Relaxed structures: P63/mmc Ti2AlC(0001) on Pm-3m YAg(110)

12 cells of Ti2AlC(0001) on 5 of YAg(110), with [1-210] along [1-1-2]; the film is strained by −1.4% and −3.4% in the plane and +1.3% along its normal. The learned potential PET-MAD placed the film on the substrate, for up to three pairs of terminations. DFT then relaxed up to 6 Å on each side of the interface, with the rest of the substrate held and the rest of the film rigid, and the same atoms of each slab alone.

The interface (25 Ag, 24 Al, 24 C, 48 Ti and 25 Y atoms), relaxed in r2SCAN+rVV10:
146
Lattice="-7.22 5.1053 0 -3.61 -10.2106 0 0 0 38.4" pbc="T T F"
Y -7.219 -5.108 7.028
Y -3.609 -5.108 7.028
Y -7.219 -0.003 7.028
Y -3.609 -0.003 7.028
Y -7.219 5.102 7.028
Ag -5.416 -7.662 7.244
Ag -9.026 -2.556 7.244
Ag -5.416 -2.556 7.244
Ag -1.806 -2.556 7.244
Ag -5.416 2.549 7.244
Ag -9.024 -5.109 9.501
Ag -5.414 -5.109 9.501
Ag -9.024 -0.004 9.501
Ag -5.414 -0.004 9.501
Ag -1.804 -0.004 9.501
Y -3.611 -7.663 9.609
Y -7.221 -2.558 9.609
Y -3.611 -2.558 9.609
Y -7.221 2.548 9.609
Y -3.611 2.548 9.609
Ag -5.415 -7.658 12.141
Y -7.22 -5.105 12.141
Y -3.61 -5.105 12.141
Ag -9.025 -2.553 12.141
Ag -5.415 -2.553 12.141
Ag -1.805 -2.553 12.141
Y -7.22 0 12.141
Y -3.61 0 12.141
Y 0 0 12.141
Ag -5.415 2.553 12.141
Ag -9.006 -5.12 14.589
Ag -5.437 -5.094 14.642
Ag -9.013 -0.031 14.597
Ag -5.4 -0.037 14.632
Ag -1.806 0.028 14.631
Y -7.211 2.537 14.65
Y -3.613 -7.617 14.699
Y -7.223 -2.587 14.731
Y -3.595 -2.558 14.709
Y -3.623 2.544 14.753
Y -10.777 -5.047 17.103
Y -7.228 -0.042 17.108
Y -7.23 -5.129 17.174
Y -3.619 -5.006 17.171
Y -3.601 -0.076 17.196
Ag -5.408 -7.858 17.394
Ag -1.516 -2.466 17.41
Ag -5.61 2.578 17.426
Ag -5.383 -2.513 17.483
Ag -9.196 -2.426 17.506
Ti -3.043 -8.605 19.931
Ti -5.447 -6.869 19.915
Ti -5.165 -3.952 19.937
Ti -2.48 -2.657 19.927
Ti -7.546 -2.224 19.889
Ti -4.867 -0.936 19.947
Ti -2.131 0.323 19.945
Ti -4.52 2.012 19.907
Ti -6.951 3.725 19.929
Ti -2.716 -5.633 19.972
Ti -7.887 -5.203 19.999
Ti -7.249 0.774 19.971
C -3.747 -7.044 21.089
C -6.158 -5.344 21.123
C -3.451 -4.071 21.108
C -8.56 -3.627 21.097
C -5.854 -2.366 21.092
C -3.149 -1.087 21.101
C -8.243 -0.662 21.102
C -0.432 0.186 21.103
C -5.542 0.625 21.106
C -2.833 1.897 21.084
C -7.972 2.323 21.085
C -5.251 3.578 21.1
Ti -4.744 -8.458 22.262
Ti -7.153 -6.765 22.273
Ti -4.448 -5.484 22.279
Ti -9.566 -5.056 22.281
Ti -1.741 -4.201 22.277
Ti -6.856 -3.771 22.277
Ti -4.151 -2.504 22.266
Ti -9.255 -2.076 22.268
Ti -1.442 -1.228 22.266
Ti -6.549 -0.801 22.277
Ti -3.84 0.479 22.276
Ti -6.252 2.181 22.269
Al -3.035 -8.585 24.561
Al -5.441 -6.883 24.561
Al -2.734 -5.607 24.561
Al -7.848 -5.181 24.561
Al -5.14 -3.905 24.561
Al -2.433 -2.629 24.561
Al -7.547 -2.203 24.561
Al -4.839 -0.927 24.561
Al -2.132 0.349 24.561
Al -7.246 0.775 24.561
Al -4.539 2.051 24.561
Al -6.945 3.753 24.561
Ti -4.741 -8.452 26.829
Ti -7.147 -6.75 26.829
Ti -4.44 -5.474 26.829
Ti -9.554 -5.048 26.829
Ti -1.732 -4.197 26.829
Ti -6.846 -3.772 26.829
Ti -4.139 -2.496 26.829
Ti -9.253 -2.07 26.829
Ti -1.432 -1.219 26.829
Ti -6.546 -0.794 26.829
Ti -3.838 0.483 26.829
Ti -6.245 2.184 26.829
C -3.74 -7.037 27.997
C -6.147 -5.336 27.997
C -3.439 -4.059 27.997
C -8.553 -3.634 27.997
C -5.846 -2.357 27.997
C -3.138 -1.081 27.997
C -8.253 -0.656 27.997
C -0.431 0.195 27.997
C -5.545 0.621 27.997
C -2.837 1.897 27.997
C -7.952 2.322 27.997
C -5.244 3.599 27.997
Ti -3.04 -8.6 29.176
Ti -5.446 -6.898 29.176
Ti -2.739 -5.622 29.176
Ti -7.853 -5.196 29.176
Ti -5.146 -3.92 29.176
Ti -2.438 -2.644 29.176
Ti -7.552 -2.218 29.176
Ti -4.845 -0.942 29.176
Ti -2.137 0.334 29.176
Ti -7.251 0.76 29.176
Ti -4.544 2.036 29.176
Ti -6.951 3.738 29.176
Al -4.745 -8.468 31.433
Al -7.151 -6.767 31.433
Al -4.444 -5.49 31.433
Al -9.558 -5.065 31.433
Al -1.736 -4.214 31.433
Al -6.85 -3.789 31.433
Al -4.143 -2.512 31.433
Al -9.257 -2.087 31.433
Al -1.435 -1.236 31.433
Al -6.55 -0.81 31.433
Al -3.842 0.466 31.433
Al -6.249 2.168 31.433

The strained slab of P63/mmc Ti2AlC(0001) alone (24 Al, 24 C and 48 Ti atoms), relaxed in r2SCAN+rVV10:
96
Lattice="-7.22 5.1053 0 -3.61 -10.2106 0 0 0 25.6" pbc="T T F"
Ti -5.449 -6.911 7.05
Ti -2.742 -5.635 7.05
Ti -7.856 -5.209 7.05
Ti -5.149 -3.933 7.05
Ti -10.263 -3.508 7.05
Ti -2.441 -2.657 7.05
Ti -7.555 -2.231 7.05
Ti -4.848 -0.955 7.05
Ti -2.14 0.322 7.05
Ti -7.254 0.747 7.05
Ti -4.547 2.023 7.05
Ti -6.954 3.725 7.05
C -3.746 -7.051 8.204
C -6.153 -5.35 8.204
C -3.445 -4.073 8.204
C -8.559 -3.648 8.204
C -5.852 -2.371 8.204
C -3.144 -1.095 8.204
C -8.258 -0.67 8.204
C -0.437 0.181 8.204
C -5.551 0.607 8.204
C -2.843 1.883 8.204
C -7.958 2.308 8.204
C -5.25 3.585 8.204
Ti -4.747 -8.466 9.387
Ti -7.154 -6.764 9.387
Ti -4.447 -5.488 9.387
Ti -9.561 -5.062 9.387
Ti -1.739 -4.212 9.387
Ti -6.853 -3.786 9.387
Ti -4.146 -2.51 9.387
Ti -9.26 -2.084 9.387
Ti -1.438 -1.233 9.387
Ti -6.552 -0.808 9.387
Ti -3.845 0.468 9.387
Ti -6.252 2.17 9.387
Al -5.441 -6.89 11.674
Al -2.733 -5.614 11.674
Al -7.847 -5.188 11.674
Al -5.14 -3.912 11.674
Al -10.254 -3.486 11.674
Al -2.432 -2.635 11.674
Al -7.546 -2.21 11.674
Al -4.839 -0.934 11.674
Al -2.131 0.343 11.674
Al -7.246 0.768 11.674
Al -4.538 2.044 11.674
Al -6.945 3.746 11.674
Ti -4.74 -8.459 13.943
Ti -7.147 -6.757 13.943
Ti -4.439 -5.481 13.943
Ti -9.553 -5.055 13.943
Ti -1.732 -4.204 13.943
Ti -6.846 -3.779 13.943
Ti -4.138 -2.502 13.943
Ti -9.253 -2.077 13.943
Ti -1.431 -1.226 13.943
Ti -6.545 -0.801 13.943
Ti -3.838 0.476 13.943
Ti -6.244 2.177 13.943
C -3.739 -7.044 15.11
C -6.146 -5.342 15.11
C -3.439 -4.066 15.11
C -8.553 -3.641 15.11
C -5.845 -2.364 15.11
C -3.138 -1.088 15.11
C -8.252 -0.663 15.11
C -0.43 0.188 15.11
C -5.544 0.614 15.11
C -2.837 1.89 15.11
C -7.951 2.315 15.11
C -5.244 3.592 15.11
Ti -5.446 -6.905 16.289
Ti -2.738 -5.628 16.289
Ti -7.853 -5.203 16.289
Ti -5.145 -3.927 16.289
Ti -10.259 -3.501 16.289
Ti -2.438 -2.65 16.289
Ti -7.552 -2.225 16.289
Ti -4.844 -0.949 16.289
Ti -2.137 0.328 16.289
Ti -7.251 0.753 16.289
Ti -4.543 2.03 16.289
Ti -6.95 3.731 16.289
Al -4.744 -8.475 18.546
Al -7.151 -6.773 18.546
Al -4.443 -5.497 18.546
Al -9.557 -5.072 18.546
Al -1.736 -4.221 18.546
Al -6.85 -3.795 18.546
Al -4.142 -2.519 18.546
Al -9.256 -2.094 18.546
Al -1.435 -1.243 18.546
Al -6.549 -0.817 18.546
Al -3.841 0.459 18.546
Al -6.248 2.161 18.546

The interface (25 Ag, 24 Al, 24 C, 48 Ti and 25 Y atoms), relaxed in r2SCAN+rVV10:
146
Lattice="-7.22 5.1053 0 -3.61 -10.2106 0 0 0 38.4" pbc="T T F"
Y -7.219 -5.108 7.097
Y -3.609 -5.108 7.097
Y -7.219 -0.003 7.097
Y -3.609 -0.003 7.097
Y -7.219 5.102 7.097
Ag -5.416 -7.662 7.313
Ag -9.026 -2.556 7.313
Ag -5.416 -2.556 7.313
Ag -1.806 -2.556 7.313
Ag -5.416 2.549 7.313
Ag -9.024 -5.109 9.57
Ag -5.414 -5.109 9.57
Ag -9.024 -0.004 9.57
Ag -5.414 -0.004 9.57
Ag -1.804 -0.004 9.57
Y -3.611 -7.663 9.678
Y -7.221 -2.558 9.678
Y -3.611 -2.558 9.678
Y -7.221 2.548 9.678
Y -3.611 2.548 9.678
Ag -5.415 -7.658 12.21
Y -7.22 -5.105 12.21
Y -3.61 -5.105 12.21
Ag -9.025 -2.553 12.21
Ag -5.415 -2.553 12.21
Ag -1.805 -2.553 12.21
Y -7.22 0 12.21
Y -3.61 0 12.21
Y 0 0 12.21
Ag -5.415 2.553 12.21
Ag -1.81 -5.095 14.629
Y -7.188 -7.673 14.735
Ag -9.031 -5.093 14.677
Ag -5.388 -5.113 14.675
Ag -5.442 0.008 14.733
Ag -1.793 -0.023 14.671
Y -3.611 -7.639 14.82
Y -3.612 -2.57 14.792
Y -7.224 -2.538 14.769
Y -7.216 2.558 14.782
Y -3.61 -10.128 17.202
Y -7.189 -5.046 17.195
Y -3.635 -0.112 17.213
Y -7.355 0.038 17.237
Y -3.515 -5.141 17.296
Ag -5.258 2.498 17.279
Ag -5.524 -2.456 17.506
Ag -1.752 -2.428 17.536
Ag -5.843 -7.67 17.605
Ag -8.874 -2.657 17.569
Al -4.334 -7.849 19.712
Al -3.877 -2.138 19.711
Al -1.45 -0.631 19.744
Al -6.239 2.853 19.705
Al -9.224 -4.459 19.764
Al -1.581 -3.748 19.802
Al -6.723 -3.127 19.792
Al -9.094 -1.326 19.796
Al -5.943 -0.245 19.837
Al -6.812 -6.211 19.909
Al -3.527 1.294 19.851
Al -4.423 -4.856 19.995
Ti -3.859 -9.453 22.038
Ti -6.24 -7.719 22.127
Ti -3.562 -6.453 22.092
Ti -8.665 -6.043 22.087
Ti -3.254 -3.496 22.108
Ti -8.379 -3.052 22.095
Ti -5.651 -1.807 22.111
Ti -2.992 -0.501 22.054
Ti -8.035 -0.086 22.074
Ti -5.35 1.23 22.101
Ti -7.792 2.896 22.073
Ti -5.988 -4.747 22.156
C -2.864 -8.028 23.247
C -2.262 -2.06 23.25
C -1.951 0.901 23.244
C -7.064 1.344 23.246
C -6.773 4.315 23.233
C -5.254 -6.312 23.3
C -2.538 -5.048 23.264
C -7.691 -4.617 23.28
C -4.957 -3.345 23.297
C -7.362 -1.641 23.263
C -4.666 -0.357 23.262
C -4.353 2.623 23.276
Ti -4.558 -7.894 24.426
Ti -6.974 -6.177 24.45
Ti -4.245 -4.905 24.446
Ti -9.39 -4.484 24.419
Ti -1.547 -3.626 24.422
Ti -6.676 -3.199 24.445
Ti -3.956 -1.917 24.431
Ti -9.072 -1.502 24.422
Ti -1.254 -0.651 24.407
Ti -6.365 -0.218 24.424
Ti -3.653 1.05 24.425
Ti -6.072 2.761 24.421
Al -3.869 -9.454 26.723
Al -6.276 -7.752 26.723
Al -3.568 -6.476 26.723
Al -8.682 -6.051 26.723
Al -5.975 -4.774 26.723
Al -3.267 -3.498 26.723
Al -8.382 -3.072 26.723
Al -5.674 -1.796 26.723
Al -2.967 -0.52 26.723
Al -8.081 -0.094 26.723
Al -5.373 1.182 26.723
Al -7.78 2.884 26.723
Ti -4.568 -7.889 28.995
Ti -6.974 -6.188 28.995
Ti -4.267 -4.911 28.995
Ti -9.381 -4.486 28.995
Ti -1.56 -3.635 28.995
Ti -6.674 -3.21 28.995
Ti -3.966 -1.933 28.995
Ti -9.08 -1.508 28.995
Ti -1.259 -0.657 28.995
Ti -6.373 -0.232 28.995
Ti -3.665 1.045 28.995
Ti -6.072 2.747 28.995
C -2.861 -8.029 30.162
C -5.268 -6.327 30.162
C -2.56 -5.051 30.162
C -7.675 -4.625 30.162
C -4.967 -3.349 30.162
C -2.26 -2.073 30.162
C -7.374 -1.647 30.162
C -4.666 -0.371 30.162
C -1.959 0.905 30.162
C -7.073 1.331 30.162
C -4.365 2.607 30.162
C -6.772 4.309 30.162
Ti -3.865 -9.445 31.343
Ti -6.271 -7.743 31.343
Ti -3.564 -6.467 31.343
Ti -8.678 -6.041 31.343
Ti -5.97 -4.765 31.343
Ti -3.263 -3.489 31.343
Ti -8.377 -3.063 31.343
Ti -5.67 -1.787 31.343
Ti -2.962 -0.511 31.343
Ti -8.076 -0.085 31.343
Ti -5.369 1.191 31.343
Ti -7.775 2.893 31.343

The strained slab of P63/mmc Ti2AlC(0001) alone (24 Al, 24 C and 48 Ti atoms), relaxed in r2SCAN+rVV10:
96
Lattice="-7.22 5.1053 0 -3.61 -10.2106 0 0 0 25.6" pbc="T T F"
Al -4.548 -7.864 7.043
Al -6.955 -6.162 7.043
Al -4.247 -4.886 7.043
Al -9.362 -4.461 7.043
Al -1.54 -3.61 7.043
Al -6.654 -3.184 7.043
Al -3.947 -1.908 7.043
Al -9.061 -1.482 7.043
Al -1.239 -0.632 7.043
Al -6.353 -0.206 7.043
Al -3.646 1.07 7.043
Al -6.052 2.772 7.043
Ti -3.85 -9.432 9.296
Ti -6.257 -7.731 9.296
Ti -3.549 -6.454 9.296
Ti -8.663 -6.029 9.296
Ti -5.956 -4.752 9.296
Ti -3.248 -3.476 9.296
Ti -8.363 -3.051 9.296
Ti -5.655 -1.774 9.296
Ti -2.948 -0.498 9.296
Ti -8.062 -0.073 9.296
Ti -5.354 1.204 9.296
Ti -7.761 2.906 9.296
C -2.848 -8.015 10.475
C -5.255 -6.313 10.475
C -2.547 -5.037 10.475
C -7.661 -4.612 10.475
C -4.954 -3.335 10.475
C -2.246 -2.059 10.475
C -7.361 -1.634 10.475
C -4.653 -0.357 10.475
C -1.946 0.919 10.475
C -7.06 1.345 10.475
C -4.352 2.621 10.475
C -6.759 4.323 10.475
Ti -4.554 -7.877 11.631
Ti -6.961 -6.175 11.631
Ti -4.254 -4.898 11.631
Ti -9.368 -4.473 11.631
Ti -1.546 -3.622 11.631
Ti -6.66 -3.197 11.631
Ti -3.953 -1.92 11.631
Ti -9.067 -1.495 11.631
Ti -1.245 -0.644 11.631
Ti -6.359 -0.219 11.631
Ti -3.652 1.058 11.631
Ti -6.059 2.76 11.631
Al -3.861 -9.446 13.925
Al -6.268 -7.745 13.925
Al -3.56 -6.468 13.925
Al -8.675 -6.043 13.925
Al -5.967 -4.766 13.925
Al -3.26 -3.49 13.925
Al -8.374 -3.065 13.925
Al -5.666 -1.788 13.925
Al -2.959 -0.512 13.925
Al -8.073 -0.087 13.925
Al -5.365 1.19 13.925
Al -7.772 2.892 13.925
Ti -4.56 -7.882 16.198
Ti -6.967 -6.18 16.198
Ti -4.259 -4.904 16.198
Ti -9.373 -4.478 16.198
Ti -1.552 -3.627 16.198
Ti -6.666 -3.202 16.198
Ti -3.958 -1.926 16.198
Ti -9.072 -1.5 16.198
Ti -1.251 -0.649 16.198
Ti -6.365 -0.224 16.198
Ti -3.658 1.052 16.198
Ti -6.064 2.754 16.198
C -2.853 -8.021 17.365
C -5.26 -6.319 17.365
C -2.553 -5.043 17.365
C -7.667 -4.618 17.365
C -4.959 -3.341 17.365
C -2.252 -2.065 17.365
C -7.366 -1.64 17.365
C -4.658 -0.363 17.365
C -1.951 0.913 17.365
C -7.065 1.339 17.365
C -4.358 2.615 17.365
C -6.764 4.317 17.365
Ti -3.857 -9.437 18.546
Ti -6.263 -7.735 18.546
Ti -3.556 -6.459 18.546
Ti -8.67 -6.034 18.546
Ti -5.963 -4.757 18.546
Ti -3.255 -3.481 18.546
Ti -8.369 -3.055 18.546
Ti -5.662 -1.779 18.546
Ti -2.954 -0.503 18.546
Ti -8.068 -0.077 18.546
Ti -5.361 1.199 18.546
Ti -7.768 2.901 18.546
